Relaxed structures: amorphous SiO2/HfO2 with an oxide layer of 75% Dy and 25% Ga

Each slab has the added oxide between SiO2 below and HfO2 above. Learned potentials melted, quenched and relaxed it. DFT then relaxed only its middle, for up to 12 steps.

A slab (Dy6Ga2Hf24O108Si24), relaxed in r2SCAN:
164
Lattice="10.5 0 0 0 10.5 0 0 0 29" pbc="T T F"
O 5.556 5.339 5.268
O 2.915 6.08 5.295
O 3.831 10.454 5.307
O 4.749 7.971 5.388
O 6.627 9.704 5.411
O 1.243 9.675 5.542
O 7.293 3.114 5.82
Si 4.431 6.442 5.773
O 9.223 9.119 5.81
Si 5.069 9.499 5.847
O 1.045 4.351 5.928
O 0.517 7.113 5.927
Si 2.395 0.167 6.105
O 1.891 1.73 6.16
O 9.864 2.401 6.231
Si 1.555 5.878 6.184
Si 6.113 4.17 6.266
Si 0.204 8.68 6.318
Si 7.862 9.688 6.488
Si 0.844 2.901 6.665
O 4.822 3.277 6.739
Si 8.362 2.306 6.797
O 8.015 0.734 6.976
O 4.457 6.346 7.387
O 5.171 9.845 7.446
O 6.718 4.893 7.605
O 2.683 10.059 7.592
O 7.599 8.615 7.703
O 1.917 5.953 7.765
O 0.293 8.938 7.925
Si 4.509 2.993 8.318
O 8.348 3.036 8.268
O 0.941 3.118 8.278
Si 4.021 10.445 8.428
O 3.85 1.557 8.517
Si 3.371 5.82 8.45
Si 7.117 3.914 8.849
O 3.652 4.265 8.867
O 5.904 2.869 9.127
O 8.452 6.721 9.123
Si 7.595 8.072 9.165
O 10.295 5.088 9.548
Si 0.628 8.967 9.527
Si 0.619 3.732 9.744
O 6.131 7.803 9.807
O 3.246 6.309 10.004
O 2.163 8.832 10.039
O 4.302 10.047 9.965
O 0.219 10.478 9.984
O 8.389 9.125 10.083
O 7.194 4.746 10.197
Si 9.604 6.367 10.196
O 0.062 7.648 10.289
O 10.136 2.637 10.427
O 1.846 4.095 10.734
Si 10.182 1.129 10.982
Si 3.332 9.287 11.036
Si 2.828 5.309 11.298
O 8.652 0.766 11.41
Si 5.878 7.994 11.403
O 8.903 5.97 11.637
Si 8.24 9.676 11.607
Si 7.376 5.355 11.676
O 4.303 8.177 11.754
O 6.672 9.314 11.903
O 4.15 4.649 12.036
O 6.37 6.593 12.105
O 0.731 1.268 12.206
O 2.818 10.203 12.264
O 2.215 6.159 12.521
O 7.188 4.117 12.677
O 9.208 9.001 12.666
Si 2.047 0.877 13.092
Dy 5.121 3.071 13.19
O 3.057 2.081 13.483
Dy 8.78 3.161 13.924
Dy 3.826 6.054 13.996
O 8.77 1.088 14.076
O 1.321 0.481 14.498
O 0.135 3.916 14.499
O 6.174 9.788 14.476
Dy 10.005 9.755 14.481
O 5.297 4.539 14.717
O 6.384 2.197 14.867
Ga 7.297 0.559 15.041
O 0.757 8.012 15.118
O 3.867 7.904 15.267
O 2.658 4.776 15.354
Dy 1.616 2.649 15.492
Dy 0.593 5.801 15.492
Ga 4.933 9.379 15.64
O 8.205 3.816 15.876
O 3.418 10.441 16.063
O 8.55 10.166 16.175
Hf 6.245 3.762 16.291
Hf 2.255 8.539 16.371
O 0.881 4.282 17.129
O 9.505 6.049 17.124
O 2.097 6.718 17.139
O 0.061 2.027 17.24
O 2.839 2.495 17.343
O 4.92 5.278 17.398
O 5.538 9.669 17.397
O 5.454 2.231 17.463
Hf 2.882 4.884 17.512
O 0.266 9.293 17.503
Hf 9.393 3.913 17.655
Hf 9.331 0.5 17.85
Hf 3.917 0.723 17.858
O 7.277 4.314 18.192
Hf 9.293 7.749 18.15
O 2.924 9.144 18.22
O 8.166 2.012 18.312
O 7.389 7.223 18.605
O 8.243 9.537 18.784
Hf 1.38 2.619 19.071
Hf 6.008 5.774 19.056
Hf 6.327 9.083 19.125
Hf 6.443 2.439 19.211
O 2.464 0.837 19.287
O 2.508 4.182 19.307
Hf 1.335 9.532 19.311
O 10.144 3.743 19.51
O 10.45 0.543 19.604
O 5.392 0.588 19.55
O 5.094 7.533 19.639
O 10.491 7.769 19.637
O 5.27 3.989 19.738
O 1.129 2.304 21.302
O 6.379 2.304 21.3
O 1.13 5.804 21.304
O 6.38 5.805 21.302
O 1.133 9.299 21.307
O 6.381 9.302 21.303
O 3.852 2.312 21.496
O 9.102 2.303 21.494
O 3.851 5.814 21.498
O 9.103 5.807 21.498
O 3.852 9.309 21.497
O 9.104 9.303 21.497
Hf 4.967 0.56 21.784
Hf 10.218 0.554 21.785
Hf 4.967 4.062 21.784
Hf 10.217 4.055 21.785
Hf 4.97 7.561 21.786
Hf 10.221 7.555 21.789
Hf 2.382 2.31 22.886
Hf 7.63 2.303 22.884
Hf 2.382 5.811 22.89
Hf 7.633 5.804 22.887
Hf 2.385 9.308 22.891
Hf 7.633 9.303 22.887
O 1.087 0.56 23.259
O 3.528 0.561 23.308
O 6.335 0.558 23.259
O 8.777 0.554 23.309
O 1.086 4.06 23.26
O 3.528 4.062 23.31
O 6.336 4.058 23.258
O 8.777 4.052 23.308
O 1.091 7.555 23.265
O 3.534 7.562 23.317
O 6.34 7.556 23.26
O 8.782 7.556 23.315

A slab (Dy6Ga2Hf24O108Si24), relaxed in r2SCAN:
164
Lattice="10.5 0 0 0 10.5 0 0 0 29" pbc="T T F"
O 7.792 6.409 5.43
O 9.318 0.576 5.543
O 5.131 6.697 5.538
O 4.4 3.028 5.62
O 6.5 4.325 5.583
O 0.735 9.336 5.567
O 9.634 3.344 5.713
O 1.735 3.892 5.805
O 2.828 7.731 5.827
O 7.236 1.981 5.868
O 10.344 5.91 5.921
Si 6.416 5.857 6.004
Si 8.843 1.992 6.203
Si 5.953 2.95 6.184
O 9.013 8.357 6.183
Si 0.259 4.372 6.324
Si 9.833 9.723 6.279
Si 9.035 6.769 6.385
Si 2.049 9.017 6.425
Si 3.193 3.701 6.533
O 2.794 10.474 6.532
Si 3.943 6.858 6.64
O 3.531 5.275 7.014
O 6.294 5.914 7.634
O 3.059 2.506 7.655
O 9.304 1.963 7.772
O 5.747 2.725 7.774
Si 2.815 0.906 7.885
O 4.352 7.884 7.877
O 1.593 8.544 7.907
O 9.842 10.011 7.88
O 0.318 4.396 7.951
O 8.743 6.346 7.958
Si 10.226 0.905 8.606
O 1.346 0.961 8.576
Si 3.292 8.901 8.634
Si 7.461 5.685 8.736
O 3.918 0.04 8.77
O 7.516 4.09 9.053
Si 6.263 3.077 9.253
Si 0.435 5.01 9.46
O 1.383 6.367 9.696
O 6.42 1.694 10.089
O 5.082 3.815 10.109
O 7.079 6.389 10.104
O 3.233 8.298 10.127
O 9.972 0.903 10.216
O 1.263 3.808 10.226
O 9.638 5.249 10.306
Si 2.498 6.918 10.713
O 3.61 5.772 10.816
O 1.76 10.203 11.181
Si 4.3 4.447 11.325
Si 0.383 0.466 11.506
Si 5.814 1.213 11.531
O 4.21 0.84 11.698
Si 1.468 3.532 11.771
Dy 8.348 6.055 11.777
O 6.615 10.386 11.908
O 3.123 3.455 11.962
Ga 3.143 9.237 12.003
O 1.105 1.959 12.117
O 2.322 7.492 12.216
O 7.628 8.032 12.413
O 6.048 2.441 12.555
O 4.888 8.463 12.553
O 5.164 4.879 12.654
O 10.032 10.339 12.679
O 0.864 4.597 12.81
Si 6.418 9.042 12.795
Ga 2.896 1.442 12.861
O 7.724 4.484 13.134
Si 6.319 3.822 13.356
O 10.045 6.823 13.354
O 2.764 10.192 13.638
Si 0.596 5.771 13.943
Dy 9.122 8.83 13.925
Dy 4.151 6.701 14.011
O 6.869 9.35 14.343
O 2.467 2.286 14.444
O 2.017 6.289 14.581
O 5.785 3.561 14.852
O 4.138 8.584 15.149
Si 3.543 10.068 15.097
O 4.596 0.791 15.249
O 5.865 6.445 15.335
O 0.096 5.067 15.364
O 9.924 10.211 15.646
Hf 4.081 2.735 15.671
O 3.858 4.919 15.757
O 8.587 7.577 15.935
Dy 0.81 1.479 15.976
Dy 6.185 8.383 16.274
O 2.439 10.334 16.29
Hf 2.035 5.35 16.502
Hf 5.812 5.047 16.832
Hf 9.264 5.834 16.797
O 2.271 3.266 16.896
O 0.288 7.405 17.019
O 10.03 2.738 17.122
O 7.754 4.468 17.058
Hf 9.559 9.12 17.192
O 5.273 2.973 17.264
O 4.399 8.651 17.778
O 7.651 9.036 17.841
O 2.597 6.592 17.989
O 6.343 6.713 17.957
O 0.596 5.141 18.061
Hf 2.973 9.934 18.254
O 9.114 0.486 18.433
Dy 8.072 2.532 18.388
O 0.871 9.329 18.398
O 1.305 1.18 18.494
O 4.024 0.993 18.61
O 4.606 5.054 18.595
Hf 0.862 3.224 18.658
O 9.12 6.378 18.72
Hf 0.839 7.215 18.964
Hf 4.433 2.891 19.13
Hf 4.376 7.05 19.109
Hf 7.687 7.668 19.288
Hf 0.021 0.267 19.692
O 9.704 2.882 19.759
O 6.274 2.987 19.771
O 2.537 3.333 19.793
O 2.639 8.305 19.769
O 9.595 8.617 19.792
O 5.885 8.214 19.898
O 0.803 1.725 21.419
O 4.3 1.726 21.419
O 7.801 1.727 21.42
O 0.803 6.977 21.41
O 4.303 6.978 21.41
O 7.804 6.978 21.412
O 0.803 4.252 21.608
O 4.3 4.252 21.606
O 7.801 4.254 21.608
O 0.802 9.504 21.608
O 4.308 9.505 21.607
O 7.806 9.506 21.605
Hf 2.551 3.135 21.901
Hf 6.05 3.138 21.898
Hf 9.551 3.137 21.899
Hf 2.555 8.389 21.891
Hf 6.056 8.389 21.892
Hf 9.553 8.389 21.894
Hf 0.803 0.472 23.002
Hf 4.305 0.472 23.001
Hf 7.804 0.473 23.002
Hf 0.804 5.725 22.996
Hf 4.302 5.725 22.994
Hf 7.803 5.725 22.996
O 2.55 1.765 23.377
O 6.048 1.77 23.374
O 9.555 1.768 23.374
O 2.553 4.575 23.425
O 6.05 4.58 23.42
O 9.552 4.577 23.423
O 2.551 7.018 23.363
O 6.053 7.02 23.366
O 9.555 7.019 23.368
O 2.555 9.823 23.421
O 6.058 9.826 23.423
O 9.551 9.824 23.426

A slab (Dy6Ga2Hf24O108Si24), relaxed in r2SCAN:
164
Lattice="10.5 0 0 0 10.5 0 0 0 29" pbc="T T F"
O 3.676 7.601 5.211
O 3.082 10.198 5.345
O 5.307 5.463 5.426
O 2.122 2.226 5.508
O 2.661 4.949 5.502
O 0.123 4.007 5.703
O 5.762 9.239 5.718
Si 3.829 6.07 5.808
O 0.396 0.261 5.936
Si 4.127 9.036 5.89
O 7.866 4.524 5.96
O 7.292 7.121 5.951
O 8.358 9.813 6.015
Si 1.979 0.696 6.084
O 8.884 2.026 6.061
Si 1.704 3.715 6.064
Si 6.698 5.622 6.307
Si 9.169 3.607 6.385
Si 7.172 8.71 6.384
Si 9.377 0.523 6.513
O 3.804 6.419 7.391
O 4.008 9.13 7.507
O 2.336 0.606 7.678
O 1.901 3.538 7.667
O 6.119 5.39 7.859
O 9.402 3.874 7.97
O 7.287 8.563 8.018
O 9.405 0.626 8.14
O 8.967 6.445 8.254
Si 3.455 10.267 8.502
Si 4.685 5.792 8.582
Si 9.754 5.168 8.875
O 0.86 5.498 8.927
Si 8.414 7.812 8.928
O 4.608 0.813 9.025
Si 2.019 4.358 9.063
O 9.666 8.762 9.143
O 3.607 4.714 9.202
Si 9.867 10.33 9.472
O 4.981 6.777 9.849
O 3.074 9.39 9.822
O 0.877 10.429 9.963
O 9.179 4.993 10.328
O 7.704 7.482 10.332
O 1.53 3.648 10.441
Si 5.276 1.058 10.499
O 5.678 2.638 10.524
O 9.036 0.341 10.735
Si 1.775 9.343 10.815
O 6.54 0.115 10.883
O 1.183 7.921 11.228
Si 4.844 6.498 11.428
O 4.822 4.909 11.688
Si 7.887 0.091 11.816
O 4.327 0.885 11.801
Si 5.765 3.614 11.801
O 7.257 4.18 11.802
Si 8.694 4.844 11.83
Si 7.694 7.557 11.923
Si 0.988 3.555 11.973
O 1.011 1.98 12.221
O 6.14 7.127 12.321
O 2.128 10.037 12.25
O 9.841 3.818 12.37
O 3.701 7.118 12.354
O 8.674 6.358 12.491
O 8.001 9.048 12.452
O 7.99 1.23 12.933
O 1.718 4.565 12.992
Si 1.605 0.777 13.132
O 5.268 2.871 13.182
Dy 1.494 6.972 13.179
Si 4.48 1.393 13.348
O 2.921 1.514 13.822
Ga 8.918 2.467 13.87
O 0.522 0.354 14.178
O 5.356 0.517 14.344
O 7.871 3.908 14.319
Hf 4.777 7.259 14.255
O 0.285 8.07 14.591
O 2.958 7.395 14.86
O 10.231 2.858 15.046
Dy 1.855 3.638 15.251
O 5.859 8.468 15.264
O 5.484 5.849 15.368
Ga 9.186 8.353 15.357
O 8.419 10.001 15.447
Dy 6.028 3.672 15.552
O 8.244 6.833 15.579
O 3.954 2.98 15.72
O 0.833 5.524 15.664
Dy 9.235 4.852 15.794
Hf 6.471 10.367 15.933
O 7.239 1.814 16.245
Dy 0.165 0.228 16.253
O 1.669 1.882 16.631
Dy 1.56 7.484 16.568
Hf 6.672 6.963 16.887
O 7.307 4.611 17.103
O 9.97 8.583 17.171
O 1.931 9.643 17.223
O 4.97 0.423 17.413
Hf 3.804 2.063 17.457
O 6.742 8.955 17.511
O 9.722 3.878 17.785
O 2.252 4.025 17.792
O 9.743 1.373 17.99
Hf 7.947 2.461 17.986
O 5.434 3.136 17.954
O 5.443 6.356 18.294
Hf 0.87 2.548 18.37
O 2.673 7.053 18.403
O 8.279 6.611 18.524
O 2.458 1.324 18.985
O 7.089 1.153 19.095
Hf 9.484 8.228 19.055
Hf 2.422 9.786 19.123
Hf 5.83 4.708 19.171
Hf 6.114 9.983 19.196
Hf 9.379 5.118 19.347
Hf 2.301 5.404 19.316
O 0.27 6.533 19.25
O 7.693 3.889 19.735
O 4.014 4.316 19.843
O 0.65 9.157 19.793
O 4.254 9.282 19.758
O 0.671 3.971 19.866
O 7.761 8.991 19.851
O 2.41 5.177 21.465
O 5.913 5.18 21.466
O 9.402 5.178 21.468
O 2.408 10.425 21.46
O 5.909 10.428 21.454
O 9.399 10.427 21.457
O 2.413 2.648 21.653
O 5.91 2.651 21.659
O 9.408 2.652 21.656
O 2.412 7.898 21.656
O 5.914 7.898 21.659
O 9.411 7.898 21.656
Hf 0.661 3.765 21.945
Hf 4.162 3.764 21.947
Hf 7.659 3.768 21.95
Hf 0.66 9.013 21.941
Hf 4.163 9.012 21.94
Hf 7.661 9.014 21.94
Hf 2.411 1.175 23.043
Hf 5.909 1.174 23.043
Hf 9.407 1.177 23.042
Hf 2.412 6.428 23.048
Hf 5.913 6.427 23.053
Hf 9.41 6.428 23.052
O 0.662 5.131 23.42
O 4.161 5.13 23.422
O 7.658 5.131 23.43
O 0.653 10.38 23.413
O 4.163 10.378 23.413
O 7.656 10.381 23.414
O 0.662 2.321 23.465
O 4.158 2.32 23.472
O 7.659 2.323 23.472
O 0.661 7.574 23.471
O 4.162 7.572 23.47
O 7.664 7.576 23.475

A slab (Dy6Ga2Hf24O108Si24), relaxed in r2SCAN:
164
Lattice="10.5 0 0 0 10.5 0 0 0 29" pbc="T T F"
O 2.317 4.683 5.204
O 4.77 3.497 5.397
O 10.159 4.002 5.366
O 4.715 6.122 5.474
O 7.372 3.883 5.756
Si 3.841 4.795 5.796
O 1.594 2.268 5.978
Si 1.159 3.825 5.992
O 6.919 7.622 6.008
O 6.469 1.469 6.229
O 2.811 0.039 6.35
Si 6.066 3.047 6.28
Si 8.874 3.632 6.318
O 8.157 9.908 6.351
Si 5.41 7.195 6.484
O 8.982 2.022 6.611
O 4.389 8.449 6.552
O 9.612 7.793 6.764
Si 7.846 0.887 6.907
Si 8.081 8.376 6.892
Si 2.26 1.358 7.126
Si 3.17 9.232 7.243
O 3.602 4.779 7.395
O 1.856 8.238 7.41
O 1.033 4.197 7.579
O 8.996 4.578 7.64
O 3.384 2.216 7.939
O 5.712 3.369 7.852
Si 0.318 7.854 7.885
O 5.585 6.609 7.999
O 1.217 0.791 8.229
Si 4.162 3.597 8.338
O 7.768 0.681 8.492
Si 10.361 4.846 8.493
O 7.567 8.204 8.451
O 3.718 9.927 8.619
O 0.245 6.421 8.659
O 10.392 9.069 8.862
Si 6.327 7.497 9.212
Si 0.479 10.493 9.407
O 5.543 1.004 9.658
O 10.224 3.926 9.817
Si 7.162 1.155 9.913
O 4.106 3.857 9.889
O 5.524 8.74 9.857
Si 4.706 10.126 9.86
O 9.963 1.129 9.961
O 7.909 2.628 10.29
Si 9.541 2.601 10.479
O 6.698 6.657 10.563
O 1.362 10.04 10.662
O 7.359 0.423 11.314
O 3.885 10.22 11.257
Si 3.798 3.647 11.455
O 2.696 7.865 11.483
O 2.272 3.025 11.612
Si 2.48 9.496 11.667
O 3.592 5.202 11.93
O 10.123 2.701 12.021
O 4.883 2.77 12.24
Si 6.52 6.857 12.188
O 0.642 5.168 12.326
Si 0.971 3.583 12.401
Si 3.462 6.735 12.379
O 4.983 7.232 12.615
O 6.965 5.426 12.83
O 7.315 8.127 12.825
Dy 6.676 1.634 12.915
O 2.084 9.934 13.17
O 2.668 6.71 13.801
O 5.769 10.286 13.773
Si 7.113 9.335 13.939
O 8.347 10.385 13.867
O 1.228 3.463 14.029
O 7.946 3.28 14.22
Hf 0.795 5.79 14.215
Si 6.939 4.679 14.307
O 10.123 7.394 14.318
Dy 10.484 9.899 14.49
O 5.459 4.22 14.726
Dy 3.678 10.484 14.731
Ga 9.751 3.113 14.985
O 7.508 5.739 15.353
O 7.108 8.55 15.39
Dy 3.435 3.727 15.46
O 10.475 1.549 15.568
O 10.052 4.821 15.569
O 4.288 1.751 15.658
O 1.736 9.16 15.702
Hf 8.747 7.262 15.808
O 1.998 5.516 15.937
Dy 3.129 7.488 15.859
O 4.585 9.188 16.082
O 9.626 9.144 16.328
Dy 5.881 2.019 17.217
O 2.029 3.279 17.328
O 9.973 6.787 17.334
Ga 0.722 1.804 17.413
O 4.556 3.971 17.357
O 4.716 6.933 17.363
Hf 6.024 8.767 17.401
O 6.962 0.06 17.544
O 2.045 0.328 17.527
O 7.189 3.768 17.565
O 7.338 7.111 17.578
Hf 0.73 9.151 17.636
Hf 0.653 5.084 17.653
O 2.013 7.427 17.713
O 10.061 3.299 17.848
Hf 5.938 5.391 17.963
O 10.13 0.553 18.249
O 4.51 9.042 18.846
O 4.533 1.774 18.86
Hf 3.3 3.568 19.023
Hf 3.229 0.217 19.139
Hf 8.511 3.693 19.087
Hf 8.734 7.089 19.121
Hf 3.424 7.244 19.102
O 9.778 8.764 19.116
Hf 8.414 10.471 19.058
O 2.001 5.24 19.274
O 9.797 5.331 19.292
O 4.556 5.425 19.426
O 7.64 1.859 19.515
O 7.247 8.79 19.53
O 2.067 1.944 19.63
O 7.258 5.384 19.567
O 2.035 8.992 19.595
O 3.199 0.127 21.202
O 8.45 0.12 21.21
O 3.197 3.629 21.206
O 8.447 3.626 21.209
O 3.192 7.136 21.204
O 8.444 7.125 21.208
O 0.673 0.128 21.397
O 5.924 0.127 21.403
O 0.671 3.629 21.398
O 5.924 3.627 21.403
O 0.668 7.13 21.398
O 5.919 7.127 21.4
Hf 1.789 1.878 21.687
Hf 7.039 1.876 21.696
Hf 1.786 5.381 21.689
Hf 7.036 5.379 21.694
Hf 1.788 8.879 21.686
Hf 7.037 8.877 21.693
Hf 4.452 0.126 22.788
Hf 9.707 0.124 22.789
Hf 4.452 3.626 22.79
Hf 9.704 3.626 22.791
Hf 4.449 7.129 22.788
Hf 9.702 7.127 22.79
O 0.353 1.876 23.211
O 3.16 1.88 23.159
O 5.601 1.876 23.216
O 8.413 1.879 23.165
O 0.35 5.378 23.213
O 3.157 5.383 23.159
O 5.597 5.378 23.216
O 8.41 5.379 23.164
O 0.352 8.877 23.213
O 3.159 8.883 23.16
O 5.6 8.875 23.216
O 8.41 8.876 23.166

A slab (Dy6Ga2Hf24O108Si24), relaxed in r2SCAN:
164
Lattice="10.5 0 0 0 10.5 0 0 0 29" pbc="T T F"
O 1.498 8.148 5.209
O 4.139 8.991 5.339
O 9.318 9.075 5.311
O 3.448 6.298 5.629
O 6.758 9.815 5.579
Si 2.994 7.885 5.812
Si 0.307 8.926 6
O 0.81 10.486 6.104
Si 8.231 9.89 6.237
Si 5.265 9.789 6.265
O 5.073 0.924 6.439
O 8.931 0.849 6.629
O 4.364 3.748 6.67
O 0.397 2.699 6.881
Si 3.603 5.219 6.89
Si 0.012 1.104 6.992
Si 4.455 2.186 7.277
O 2.082 4.79 7.321
O 2.825 8.132 7.42
O 10.45 8.149 7.419
O 2.952 1.601 7.475
O 5.263 8.869 7.643
O 8.076 9.159 7.67
Si 1.056 3.74 7.99
O 4.382 6.175 7.998
O 8.307 6.559 8.09
Si 9.045 8.014 8.248
Si 4.171 7.804 8.278
O 0.596 0.721 8.49
O 5.297 2.321 8.676
Si 2.056 1.378 8.808
O 6.665 4.502 8.791
O 10.365 4.466 8.797
O 1.812 2.954 9.17
Si 7.46 5.843 9.29
Si 6.181 3.183 9.701
O 9.481 8.193 9.778
O 4.169 8.036 9.867
O 6.485 6.85 10.1
O 2.53 0.865 10.267
Si 9.967 4.568 10.303
O 7.348 2.228 10.38
O 8.587 5.43 10.42
O 9.617 3.16 10.979
O 5.29 3.618 10.986
Si 5.282 7.572 10.96
O 0.734 5.162 11.075
Si 9.867 8.383 11.346
O 0.851 9.009 11.522
Si 8.282 2.595 11.706
O 5.956 8.884 11.682
Si 2.437 1.547 11.765
O 8.627 9.315 11.9
O 4.669 6.55 12.013
O 1.531 2.877 12.14
O 9.841 7.064 12.206
O 3.888 1.739 12.322
O 7.411 3.892 12.333
Si 1.244 4.471 12.438
Si 5.776 3.374 12.546
Si 7.281 8.92 12.688
O 1.555 0.553 12.764
O 2.596 5.159 12.836
Si 1.665 9.37 12.899
O 8.845 1.765 12.951
Dy 8.518 5.727 12.982
O 3.248 9.071 13.01
O 6.181 2.012 13.27
Si 4.04 5.728 13.283
O 7.268 7.466 13.441
Dy 4.809 0.209 13.526
O 5.064 4.46 13.483
O 10.488 4.473 13.514
O 6.94 9.97 13.83
Dy 0.323 1.938 14.106
O 0.988 8.86 14.26
O 3.858 6.497 14.627
Dy 7.678 1.264 14.982
O 8.488 5.836 15.146
O 3.276 0.206 15.181
O 9.788 0.487 15.187
Dy 3.189 8.362 15.425
O 5.612 0.913 15.635
O 1.113 3.342 15.624
Hf 7.3 7.475 15.614
Hf 10.008 4.546 15.732
O 8.789 3.078 15.822
Ga 0.009 9.484 15.934
O 5.472 8.298 15.979
O 8.836 8.526 16.065
Si 4.215 0.727 16.391
O 1.588 8.943 16.718
O 3.786 2.069 17.194
O 7.141 7.074 17.638
O 4.129 10.096 17.594
O 10.226 4.687 17.681
O 6.997 1.88 17.814
Dy 1.819 3.191 17.821
O 10.061 9.958 17.838
O 6.957 4.394 17.884
O 3.714 4.523 17.917
O 3.448 7.469 17.91
O 10.405 2.084 17.97
O 7.033 9.604 18.018
O 0.023 7.315 18.08
Hf 5.356 8.342 18.089
Hf 8.666 3.026 18.22
Hf 5.309 3.219 18.242
Hf 8.787 8.404 18.322
Ga 1.691 8.203 18.412
O 1.946 1.572 19.335
Hf 6.979 0.5 19.43
Hf 0.012 0.615 19.369
Hf 7.049 5.717 19.421
Hf 3.508 5.833 19.412
Hf 3.52 0.407 19.474
Hf 0.026 5.785 19.463
O 5.345 6.844 19.506
O 5.15 1.646 19.556
O 8.683 1.624 19.711
O 8.689 6.868 19.723
O 1.793 9.581 19.733
O 8.762 4.318 19.846
O 1.669 4.382 19.758
O 1.785 6.857 19.771
O 5.313 4.328 19.921
O 5.201 9.544 19.874
O 8.754 9.614 19.952
O 0.004 0.227 21.539
O 3.489 0.219 21.533
O 7.009 0.221 21.538
O 0.005 5.476 21.534
O 3.505 5.472 21.537
O 6.987 5.475 21.539
O 3.498 2.943 21.72
O 6.993 2.949 21.726
O -0.001 2.953 21.736
O 0.004 8.199 21.726
O 3.502 8.195 21.728
O 7.005 8.199 21.736
Hf 1.752 4.066 22.017
Hf 5.244 4.068 22.021
Hf 8.746 4.064 22.019
Hf 1.753 9.316 22.019
Hf 5.252 9.31 22.018
Hf 8.755 9.318 22.025
Hf 0 1.48 23.122
Hf 3.496 1.479 23.115
Hf 6.997 1.482 23.117
Hf 0.004 6.732 23.117
Hf 3.501 6.728 23.121
Hf 7 6.728 23.123
O 1.748 0.188 23.494
O 5.246 0.188 23.481
O 8.754 0.19 23.496
O 1.753 2.631 23.545
O 5.244 2.629 23.545
O 8.742 2.629 23.544
O 1.753 5.439 23.488
O 5.246 5.436 23.499
O 8.749 5.439 23.485
O 1.751 7.881 23.547
O 5.25 7.878 23.548
O 8.756 7.878 23.548

A slab (Dy6Ga2Hf24O108Si24), relaxed in r2SCAN:
164
Lattice="10.5 0 0 0 10.5 0 0 0 29" pbc="T T F"
O 9.98 6.447 5.199
O 8.835 9.25 5.22
O 1.002 4.284 5.545
O 8.344 1.584 5.627
Si 9.176 7.733 5.838
O 8.813 4.104 5.941
O 4.013 0.08 6.001
O 3.7 4.014 5.963
Si 10.143 5.045 6.04
O 7.734 7.048 6.03
O 5.351 8.254 5.994
Si 8.335 0.041 6.149
O 2.123 1.965 6.066
O 6.27 3.27 6.211
Si 2.203 3.553 6.371
O 1.362 9.98 6.425
Si 7.845 2.907 6.462
O 6.756 10.362 6.488
O 5.545 5.747 6.581
Si 5.262 9.753 6.617
Si 2.582 0.539 6.653
Si 6.294 7.138 6.711
Si 5.084 4.227 6.779
O 10.095 8.07 7.135
O 9.394 0.018 7.404
Si 0.196 9.522 7.49
O 10.331 5.324 7.642
O 1.98 3.914 7.959
O 7.871 2.614 8.077
O 4.989 9.603 8.204
O 2.798 0.661 8.253
O 4.756 4.007 8.349
O 6.611 7.559 8.258
Si 0.583 4.335 8.689
O 10.26 2.956 8.861
O 0.914 9.46 8.939
Si 6.048 8.781 9.147
Si 2.006 0.041 9.521
O 7.325 9.649 9.734
Si 5.013 3.854 9.938
Dy 8.578 2.719 9.969
O 0.775 5.2 10.009
O 6.497 4.526 10.136
O 1.47 1.238 10.437
O 5.237 8.233 10.418
O 3.007 9.663 10.452
O 5.202 2.321 10.57
O 3.909 4.528 10.92
O 3.008 7.016 10.916
O 8.833 4.762 10.996
O 7.595 6.954 11.022
Si 3.783 8.409 11.073
Si 7.609 10.207 11.223
Si 7.333 5.352 11.251
O 8.593 0.951 11.485
Si 0.198 5.223 11.496
O 6.114 0.081 11.788
Si 3.215 5.708 11.877
O 10.167 6.762 11.919
Si 5.331 1.5 11.989
Si 8.681 7.442 12.106
O 8.513 9.086 12.133
Dy 1.689 2.177 12.231
O 10.454 3.644 12.173
O 1.742 5.148 12.245
O 3.832 1.28 12.644
O 6.615 5.191 12.675
O 3.931 8.785 12.659
O 6.285 2.315 13
O 1.232 0.174 13.058
O 4.016 6.07 13.206
Ga 2.962 10.193 13.295
O 8.301 6.942 13.603
Dy 9.602 0.057 13.701
Si 10.047 3.625 13.79
O 8.42 3.722 13.855
O 0.102 2.17 14.169
Si 7.226 2.619 14.279
O 0.15 4.965 14.406
O 0.147 8.239 14.452
Hf 7.013 5.429 14.631
Ga 9.859 6.582 14.626
Dy 4.226 7.649 14.678
O 8.044 1.369 14.846
O 2.972 9.543 15.004
O 6.141 8.898 15.155
O 6.413 3.604 15.254
O 8.809 9.646 15.738
O 5.652 6.321 15.781
O 8.58 5.97 15.861
Hf 1.359 8.777 15.887
O 2.374 7.055 16.003
Si 7.287 9.261 16.171
O 0.89 0.033 16.882
Dy 9.159 1.16 17.058
O 6.929 10.47 17.265
O 7.384 8.094 17.451
O 3.95 0.158 17.725
O 7.393 2.437 17.733
O 0.478 2.478 17.657
O 3.858 2.61 17.665
O 0.576 5.355 17.669
O 0.525 7.973 17.681
O 3.984 7.99 17.717
Hf 5.644 6.719 17.758
Hf 2.168 1.293 17.928
Dy 9.157 6.471 17.913
Hf 5.595 1.4 18.044
Hf 2.226 6.491 18.035
O 4.115 5.448 18.114
O 6.977 5.403 18.359
O 9.179 10.31 18.843
Hf 0.415 3.876 19.149
Hf 3.923 9.265 19.217
Hf 7.412 9.279 19.239
Hf 7.636 3.71 19.27
Hf 3.761 3.846 19.259
Hf 0.334 9.205 19.257
O 9.226 4.97 19.419
O 2.027 10.349 19.354
O 5.752 0.013 19.538
O 2.135 5.012 19.542
O 5.639 2.802 19.649
O 5.768 7.88 19.622
O 2.194 2.491 19.666
O 9.237 2.515 19.742
O 2.212 7.816 19.675
O 9.121 7.928 19.708
O 0.432 3.737 21.343
O 3.931 3.736 21.346
O 7.436 3.74 21.349
O 0.437 8.986 21.356
O 3.946 8.99 21.354
O 7.442 8.991 21.359
O 0.438 1.212 21.538
O 3.937 1.214 21.544
O 0.437 6.466 21.542
O 3.937 6.466 21.541
O 7.437 6.467 21.549
O 7.438 1.217 21.55
Hf 2.186 2.331 21.828
Hf 5.686 2.332 21.835
Hf 9.189 2.332 21.831
Hf 2.188 7.582 21.836
Hf 5.689 7.583 21.84
Hf 9.189 7.585 21.841
Hf 0.435 4.995 22.926
Hf 3.934 4.996 22.928
Hf 7.436 4.997 22.933
Hf 0.439 10.25 22.933
Hf 3.939 10.248 22.935
Hf 7.439 10.249 22.94
O 2.184 3.706 23.297
O 5.684 3.706 23.302
O 9.186 3.708 23.3
O 2.191 8.957 23.305
O 5.689 8.959 23.31
O 9.189 8.958 23.313
O 2.186 0.899 23.359
O 5.685 0.899 23.364
O 9.192 0.9 23.361
O 2.186 6.146 23.357
O 5.683 6.146 23.364
O 9.188 6.147 23.361
